Relaxed structures: Cmcm CrB(111) on R-3m KPrTe2(0001)

7 cells of CrB(111) on 6 of KPrTe2(0001), with [31-4] along [1-100]; the film is strained by −0.5% and −3.4% in the plane and +0.6% along its normal. The learned potential PET-MAD placed the film on the substrate, for up to three pairs of terminations. DFT then relaxed up to 6 Å on each side of the interface, with the rest of the substrate held and the rest of the film rigid, and the same atoms of each slab alone.

The interface (84 B, 84 Cr, 18 K, 18 Pr and 36 Te atoms), relaxed in r2SCAN+rVV10:
240
Lattice="-6.9392 -4.0064 0 6.9392 -12.0191 0 0 0 50.4" pbc="T T F"
K 2.289 -12.036 6.598
K -0.024 -8.029 6.598
K -2.337 -4.023 6.598
Te -0.02 -13.369 8.538
Te -2.334 -9.363 8.538
Te 2.333 -9.339 8.511
Te -4.647 -5.356 8.538
Te 0.02 -5.332 8.511
Te -2.293 -1.326 8.511
Pr -0.021 -10.697 10.337
Pr 4.644 -10.678 10.328
Pr -2.334 -6.691 10.337
Pr 2.331 -6.671 10.328
Pr -4.647 -2.685 10.337
Pr 0.018 -2.665 10.328
Te 2.313 -12.019 12.132
Te 0 -8.013 12.132
Te 4.626 -8.013 12.132
Te -2.313 -4.006 12.132
Te 2.313 -4.006 12.132
Te 0 0 12.132
K 0 -13.354 14.407
K -2.313 -9.348 14.407
K 2.313 -9.348 14.407
K -4.626 -5.342 14.407
K 0 -5.342 14.407
K -2.313 -1.335 14.407
Te 0 -10.684 16.683
Te 4.626 -10.684 16.683
Te -2.313 -6.677 16.683
Te 2.313 -6.677 16.683
Te -4.626 -2.671 16.683
Te 0 -2.671 16.683
Pr 2.313 -12.019 18.468
Pr 0 -8.013 18.468
Pr 4.626 -8.013 18.468
Pr -2.313 -4.006 18.468
Pr 2.313 -4.006 18.468
Pr 0 0 18.468
Te 0 -13.354 20.252
Te -2.313 -9.348 20.252
Te 2.313 -9.348 20.252
Te -4.626 -5.342 20.252
Te 0 -5.342 20.252
Te -2.313 -1.335 20.252
K 0 -10.684 22.528
K 4.626 -10.684 22.528
K -2.313 -6.677 22.528
K 2.313 -6.677 22.528
K -4.626 -2.671 22.528
K 0 -2.671 22.528
Te 2.313 -12.019 24.803
Te 0 -8.013 24.803
Te 4.626 -8.013 24.803
Te -2.313 -4.006 24.803
Te 2.313 -4.006 24.803
Te 0 0 24.803
Pr -0.011 -13.363 26.614
Pr -2.319 -9.357 26.612
Pr 2.329 -9.341 26.623
Pr -4.637 -5.356 26.612
Pr 0.016 -5.333 26.623
Pr -2.297 -1.33 26.623
Te -0.011 -10.697 28.369
Te 4.651 -10.674 28.381
Te -2.322 -6.691 28.366
Te 2.343 -6.662 28.371
Te -4.639 -2.695 28.364
Te 0.023 -2.66 28.385
K 2.333 -12.058 30.442
K 0.039 -7.999 30.459
K -2.305 -4.025 30.474
B -0.67 -14.261 33.13
B 1.304 -10.818 33.141
B -1.665 -7.961 33.142
B 3.292 -7.398 33.127
B -4.634 -5.099 33.128
B 0.316 -4.538 33.119
B -2.656 -1.67 33.12
Cr -0.164 -12.223 33.498
Cr 4.798 -11.651 33.497
Cr -3.135 -9.365 33.49
Cr 1.825 -8.79 33.511
Cr -1.154 -5.927 33.51
Cr -4.131 -3.061 33.503
Cr 0.831 -2.495 33.485
B 0.953 -14 33.561
B -2.024 -11.144 33.567
B 2.933 -10.573 33.574
B -0.042 -7.71 33.598
B -3.013 -4.843 33.58
B 1.941 -4.277 33.566
B -1.032 -1.414 33.569
Cr 2.511 -12.61 33.786
Cr -0.468 -9.746 33.774
Cr 4.489 -9.175 33.765
Cr -3.441 -6.881 33.762
Cr 1.518 -6.315 33.769
Cr -6.414 -4.019 33.762
Cr -1.451 -3.451 33.782
B 0.87 -12.876 35.122
B 5.831 -12.303 35.117
B -2.104 -10.015 35.118
B 2.857 -9.442 35.124
B -5.076 -7.152 35.112
B -0.118 -6.578 35.125
B -3.093 -3.716 35.123
Cr -0.658 -14.247 35.343
Cr 1.326 -10.815 35.345
Cr -1.649 -7.953 35.342
Cr 3.309 -7.379 35.346
Cr -4.623 -5.09 35.338
Cr 0.337 -4.516 35.344
Cr -2.637 -1.655 35.342
Cr 1.968 -14.635 35.668
Cr -1.006 -11.774 35.665
Cr 3.953 -11.2 35.67
Cr -3.98 -8.911 35.662
Cr 0.978 -8.339 35.672
Cr -1.997 -5.476 35.67
Cr -0.013 -2.043 35.665
B 2.425 -12.605 35.866
B -0.551 -9.744 35.864
B 4.408 -9.171 35.864
B -3.524 -6.882 35.86
B 1.435 -6.308 35.864
B -6.497 -4.02 35.861
B -1.54 -3.447 35.866
B 0.314 -14.827 37.128
B 2.297 -11.393 37.13
B -0.678 -8.531 37.129
B 4.28 -7.959 37.129
B -3.652 -5.67 37.127
B 1.306 -5.096 37.129
B -1.668 -2.235 37.129
Cr 0.783 -12.813 37.277
Cr 5.74 -12.241 37.275
Cr -2.191 -9.951 37.277
Cr 2.767 -9.379 37.278
Cr -0.208 -6.517 37.278
Cr -3.183 -3.655 37.277
Cr 1.775 -3.083 37.274
Cr 3.397 -13.165 37.705
Cr 0.423 -10.303 37.705
Cr 5.38 -9.731 37.705
Cr -2.551 -7.441 37.705
Cr 2.406 -6.869 37.705
Cr -5.525 -4.58 37.705
Cr -0.568 -4.007 37.705
B 1.883 -14.582 37.866
B -1.091 -11.721 37.866
B 3.865 -11.149 37.866
B -4.065 -8.859 37.866
B 0.892 -8.287 37.866
B -2.082 -5.425 37.866
B -0.1 -1.991 37.866
B 1.754 -13.369 39.124
B -1.22 -10.508 39.124
B 3.736 -9.935 39.124
B -4.194 -7.646 39.124
B 0.762 -7.074 39.124
B -2.212 -4.212 39.124
B -0.229 -0.778 39.124
Cr 0.238 -14.786 39.286
Cr 2.221 -11.352 39.286
Cr -0.753 -8.49 39.286
Cr 4.204 -7.918 39.286
Cr -3.727 -5.629 39.286
Cr 1.23 -5.056 39.286
Cr -1.744 -2.195 39.286
Cr -0.116 -12.286 39.689
Cr 4.841 -11.713 39.689
Cr -3.09 -9.424 39.689
Cr 1.867 -8.851 39.689
Cr -1.107 -5.99 39.689
Cr -4.081 -3.128 39.689
Cr 0.875 -2.556 39.689
B 3.322 -13.126 39.847
B 0.348 -10.264 39.847
B 5.305 -9.692 39.847
B -2.625 -7.402 39.847
B 2.331 -6.83 39.847
B -5.599 -4.541 39.847
B -0.643 -3.968 39.847
B -1.761 -12.485 41.109
B 3.196 -11.912 41.109
B 0.222 -9.051 41.109
B -2.752 -6.189 41.109
B 2.205 -5.617 41.109
B -5.726 -3.327 41.109
B -0.769 -2.755 41.109
Cr 1.67 -13.314 41.287
Cr -1.304 -10.452 41.287
Cr 3.653 -9.88 41.287
Cr -4.278 -7.59 41.287
Cr 0.679 -7.018 41.287
Cr -2.295 -4.156 41.287
Cr -0.312 -0.722 41.287
Cr -0.661 -14.264 41.638
Cr 1.321 -10.83 41.638
Cr -1.653 -7.968 41.638
Cr 3.304 -7.396 41.638
Cr -4.626 -5.107 41.638
Cr 0.33 -4.534 41.638
Cr -2.644 -1.672 41.638
B -0.208 -12.208 41.838
B 4.748 -11.636 41.838
B -3.182 -9.347 41.838
B 1.774 -8.774 41.838
B -1.199 -5.912 41.838
B -4.173 -3.051 41.838
B 0.783 -2.478 41.838
Cr 1.105 -15.315 43.197
Cr -1.869 -12.454 43.197
Cr 3.088 -11.881 43.197
Cr 0.114 -9.02 43.197
Cr -2.86 -6.158 43.197
Cr 2.097 -5.585 43.197
Cr -0.877 -2.724 43.197
B 2.672 -13.928 43.335
B -0.302 -11.067 43.335
B 4.655 -10.494 43.335
B -3.276 -8.205 43.335
B 1.681 -7.633 43.335
B -1.293 -4.771 43.335
B 0.689 -1.337 43.335
Cr 0.786 -12.843 43.491
Cr 5.742 -12.271 43.491
Cr -2.188 -9.982 43.491
Cr 2.769 -9.409 43.491
Cr -0.205 -6.548 43.491
Cr -3.179 -3.686 43.491
Cr 1.777 -3.114 43.491
B -0.67 -14.247 43.816
B 1.313 -10.813 43.816
B -1.661 -7.952 43.816
B 3.295 -7.379 43.816
B -4.635 -5.09 43.816
B 0.322 -4.518 43.816
B -2.652 -1.656 43.816

The strained slab of Cmcm CrB(111) alone (84 B and 84 Cr atoms), relaxed in r2SCAN+rVV10:
168
Lattice="-6.9392 -4.0064 0 6.9392 -12.0191 0 0 0 24" pbc="T T F"
B -0.669 -14.263 6.641
B 1.313 -10.829 6.641
B -1.661 -7.967 6.641
B 3.296 -7.395 6.641
B -4.635 -5.105 6.641
B 0.322 -4.533 6.641
B -2.652 -1.671 6.641
Cr -0.159 -12.225 7.002
Cr 4.798 -11.652 7.002
Cr -3.133 -9.363 7.002
Cr 1.824 -8.79 7.002
Cr -1.15 -5.929 7.002
Cr -4.124 -3.067 7.002
Cr 0.833 -2.495 7.002
B 0.954 -14.005 7.076
B -2.02 -11.143 7.076
B 2.937 -10.571 7.076
B -0.037 -7.709 7.076
B -3.011 -4.848 7.076
B 1.945 -4.275 7.076
B -1.029 -1.414 7.076
Cr 2.511 -12.609 7.274
Cr -0.463 -9.747 7.274
Cr 4.494 -9.175 7.274
Cr -3.437 -6.886 7.274
Cr 1.52 -6.313 7.274
Cr -6.411 -4.024 7.274
Cr -1.454 -3.451 7.274
B 0.872 -12.873 8.623
B 5.829 -12.301 8.623
B -2.102 -10.012 8.623
B 2.855 -9.439 8.623
B -5.076 -7.15 8.623
B -0.119 -6.578 8.623
B -3.093 -3.716 8.623
Cr -0.659 -14.245 8.849
Cr 1.324 -10.811 8.849
Cr -1.65 -7.949 8.849
Cr 3.307 -7.377 8.849
Cr -4.624 -5.088 8.849
Cr 0.333 -4.515 8.849
Cr -2.641 -1.654 8.849
Cr 1.968 -14.633 9.172
Cr -1.006 -11.771 9.172
Cr 3.95 -11.199 9.172
Cr -3.98 -8.909 9.172
Cr 0.976 -8.337 9.172
Cr -1.998 -5.475 9.172
Cr -0.015 -2.041 9.172
B 2.423 -12.603 9.369
B -0.551 -9.741 9.369
B 4.406 -9.169 9.369
B -3.525 -6.879 9.369
B 1.432 -6.307 9.369
B -6.498 -4.017 9.369
B -1.542 -3.445 9.369
B 0.313 -14.824 10.633
B 2.296 -11.39 10.633
B -0.678 -8.528 10.633
B 4.278 -7.956 10.633
B -3.652 -5.667 10.633
B 1.304 -5.094 10.633
B -1.67 -2.233 10.633
Cr 0.782 -12.81 10.781
Cr 5.739 -12.238 10.781
Cr -2.192 -9.949 10.781
Cr 2.765 -9.376 10.781
Cr -0.209 -6.515 10.781
Cr -3.183 -3.653 10.781
Cr 1.773 -3.081 10.781
Cr 3.396 -13.162 11.21
Cr 0.422 -10.3 11.21
Cr 5.378 -9.728 11.21
Cr -2.552 -7.439 11.21
Cr 2.404 -6.866 11.21
Cr -5.526 -4.577 11.21
Cr -0.57 -4.005 11.21
B 1.881 -14.58 11.371
B -1.093 -11.718 11.371
B 3.864 -11.146 11.371
B -4.066 -8.857 11.371
B 0.89 -8.284 11.371
B -2.084 -5.423 11.371
B -0.101 -1.989 11.371
B 1.752 -13.367 12.63
B -1.222 -10.505 12.63
B 3.735 -9.933 12.63
B -4.196 -7.643 12.63
B 0.761 -7.071 12.63
B -2.213 -4.209 12.63
B -0.23 -0.775 12.63
Cr 0.237 -14.784 12.791
Cr 2.22 -11.35 12.791
Cr -0.754 -8.488 12.791
Cr 4.202 -7.915 12.791
Cr -3.728 -5.626 12.791
Cr 1.228 -5.054 12.791
Cr -1.746 -2.192 12.791
Cr -0.117 -12.283 13.195
Cr 4.839 -11.711 13.195
Cr -3.091 -9.421 13.195
Cr 1.865 -8.849 13.195
Cr -1.109 -5.987 13.195
Cr -4.082 -3.126 13.195
Cr 0.874 -2.553 13.195
B 3.321 -13.123 13.353
B 0.347 -10.261 13.353
B 5.304 -9.689 13.353
B -2.627 -7.4 13.353
B 2.33 -6.827 13.353
B -5.601 -4.538 13.353
B -0.644 -3.966 13.353
B -1.762 -12.482 14.614
B 3.195 -11.91 14.614
B 0.221 -9.048 14.614
B -2.753 -6.187 14.614
B 2.203 -5.614 14.614
B -5.727 -3.325 14.614
B -0.771 -2.753 14.614
Cr 1.669 -13.311 14.793
Cr -1.305 -10.449 14.793
Cr 3.651 -9.877 14.793
Cr -4.279 -7.588 14.793
Cr 0.677 -7.015 14.793
Cr -2.296 -4.154 14.793
Cr -0.314 -0.72 14.793
Cr -0.663 -14.261 15.143
Cr 1.32 -10.827 15.143
Cr -1.654 -7.966 15.143
Cr 3.303 -7.393 15.143
Cr -4.628 -5.104 15.143
Cr 0.329 -4.532 15.143
Cr -2.645 -1.67 15.143
B -0.209 -12.206 15.343
B 4.747 -11.633 15.343
B -3.184 -9.344 15.343
B 1.773 -8.772 15.343
B -1.201 -5.91 15.343
B -4.175 -3.048 15.343
B 0.782 -2.476 15.343
Cr 1.104 -15.313 16.703
Cr -1.87 -12.451 16.703
Cr 3.087 -11.879 16.703
Cr 0.113 -9.017 16.703
Cr -2.861 -6.155 16.703
Cr 2.095 -5.583 16.703
Cr -0.879 -2.721 16.703
B 2.671 -13.926 16.84
B -0.303 -11.064 16.84
B 4.653 -10.492 16.84
B -3.277 -8.203 16.84
B 1.679 -7.63 16.84
B -1.294 -4.769 16.84
B 0.688 -1.335 16.84
Cr 0.785 -12.841 16.996
Cr 5.741 -12.268 16.996
Cr -2.189 -9.979 16.996
Cr 2.767 -9.407 16.996
Cr -0.207 -6.545 16.996
Cr -3.181 -3.683 16.996
Cr 1.776 -3.111 16.996
B -0.671 -14.245 17.322
B 1.311 -10.811 17.322
B -1.663 -7.949 17.322
B 3.294 -7.377 17.322
B -4.637 -5.087 17.322
B 0.32 -4.515 17.322
B -2.654 -1.653 17.322
